Relaxed structures: Re(0001) on N-ended TaN(0001) (tungsten carbide structure)

The metal film is strained to fit the substrate, and the learned potential PET-MAD placed it. DFT then relaxed the substrate's upper half and the film's two nearest planes, with the rest of the film rigid.

The substrate's slab alone (36 N and 36 Ta atoms), relaxed in r2SCAN+rVV10:
72
Lattice="0 -10.1492 0 8.7895 -5.0746 0 0 0 26.364" pbc="T T F"
Ta 7.329 -12.69 5.5
Ta 2.934 -10.152 5.5
Ta 5.864 -10.152 5.5
Ta 1.469 -7.615 5.5
Ta 4.399 -7.615 5.5
Ta 7.329 -7.615 5.5
Ta 0.004 -5.078 5.5
Ta 2.934 -5.078 5.5
Ta 5.864 -5.078 5.5
Ta 1.469 -2.54 5.5
Ta 4.399 -2.54 5.5
Ta 0.005 -0.003 5.5
N 4.394 -10.994 6.962
N 7.324 -10.994 6.962
N 0 -8.457 6.962
N 2.929 -8.457 6.962
N 5.859 -8.457 6.962
N 1.464 -5.92 6.962
N 4.394 -5.92 6.962
N 7.324 -5.92 6.962
N 0 -3.382 6.962
N 2.929 -3.382 6.962
N 5.859 -3.382 6.962
N 1.465 -0.845 6.962
Ta 7.325 -12.687 8.377
Ta 2.93 -10.149 8.377
Ta 5.86 -10.149 8.377
Ta 1.465 -7.612 8.377
Ta 4.395 -7.612 8.377
Ta 7.325 -7.612 8.377
Ta 0 -5.075 8.377
Ta 2.93 -5.075 8.377
Ta 5.86 -5.075 8.377
Ta 1.465 -2.537 8.377
Ta 4.395 -2.537 8.377
Ta 0 0 8.377
N 4.395 -10.995 9.772
N 7.325 -10.995 9.772
N 0 -8.458 9.772
N 2.93 -8.458 9.772
N 5.86 -8.457 9.772
N 1.465 -5.92 9.772
N 4.395 -5.92 9.772
N 7.325 -5.92 9.772
N 0 -3.383 9.772
N 2.93 -3.383 9.772
N 5.86 -3.383 9.772
N 1.465 -0.846 9.772
Ta 4.395 -12.685 11.346
Ta 7.325 -12.685 11.346
Ta 0.001 -10.148 11.346
Ta 2.93 -10.148 11.346
Ta 5.86 -10.148 11.346
Ta 1.465 -7.611 11.346
Ta 4.395 -7.611 11.346
Ta 7.325 -7.611 11.346
Ta 0.001 -5.073 11.346
Ta 2.93 -5.073 11.346
Ta 5.86 -5.073 11.346
Ta 1.465 -2.536 11.346
N 5.861 -13.531 12.383
N 1.466 -10.994 12.383
N 4.396 -10.994 12.383
N 7.326 -10.994 12.383
N 0.001 -8.457 12.383
N 2.931 -8.457 12.383
N 5.861 -8.457 12.383
N 1.466 -5.919 12.383
N 4.396 -5.919 12.383
N 7.326 -5.919 12.383
N 0.001 -3.382 12.383
N 2.931 -3.382 12.383

The strained film alone (52 Re atoms), relaxed in r2SCAN+rVV10:
52
Lattice="0 -10.1492 0 8.7895 -5.0746 0 0 0 26.364" pbc="T T F"
Re 7.877 -12.88 14.819
Re 5.173 -12.099 14.819
Re 2.468 -11.318 14.819
Re 7.201 -10.147 14.819
Re 4.497 -9.367 14.819
Re 1.792 -8.586 14.819
Re 6.525 -7.415 14.819
Re 3.821 -6.634 14.819
Re 1.116 -5.853 14.819
Re 8.553 -5.463 14.819
Re 5.849 -4.682 14.819
Re 3.144 -3.902 14.819
Re 0.44 -3.121 14.819
Re 6.301 -13.268 16.871
Re 8.33 -11.317 16.871
Re 5.625 -10.536 16.871
Re 2.921 -9.755 16.871
Re 0.216 -8.975 16.871
Re 7.654 -8.584 16.871
Re 4.949 -7.804 16.871
Re 2.245 -7.023 16.871
Re 6.977 -5.852 16.871
Re 4.273 -5.071 16.871
Re 1.569 -4.29 16.871
Re 3.597 -2.339 16.871
Re 0.892 -1.558 16.871
Re 7.88 -12.877 19.128
Re 5.175 -12.096 19.128
Re 2.471 -11.316 19.128
Re 7.204 -10.144 19.128
Re 4.499 -9.364 19.128
Re 1.795 -8.583 19.128
Re 6.528 -7.412 19.128
Re 3.823 -6.631 19.128
Re 1.119 -5.851 19.128
Re 8.556 -5.46 19.128
Re 5.851 -4.68 19.128
Re 3.147 -3.899 19.128
Re 0.442 -3.118 19.128
Re 6.302 -13.267 21.354
Re 8.331 -11.316 21.354
Re 5.626 -10.535 21.354
Re 2.922 -9.754 21.354
Re 0.217 -8.973 21.354
Re 7.654 -8.583 21.354
Re 4.95 -7.802 21.354
Re 2.246 -7.022 21.354
Re 6.978 -5.851 21.354
Re 4.274 -5.07 21.354
Re 1.569 -4.289 21.354
Re 3.598 -2.337 21.354
Re 0.893 -1.557 21.354
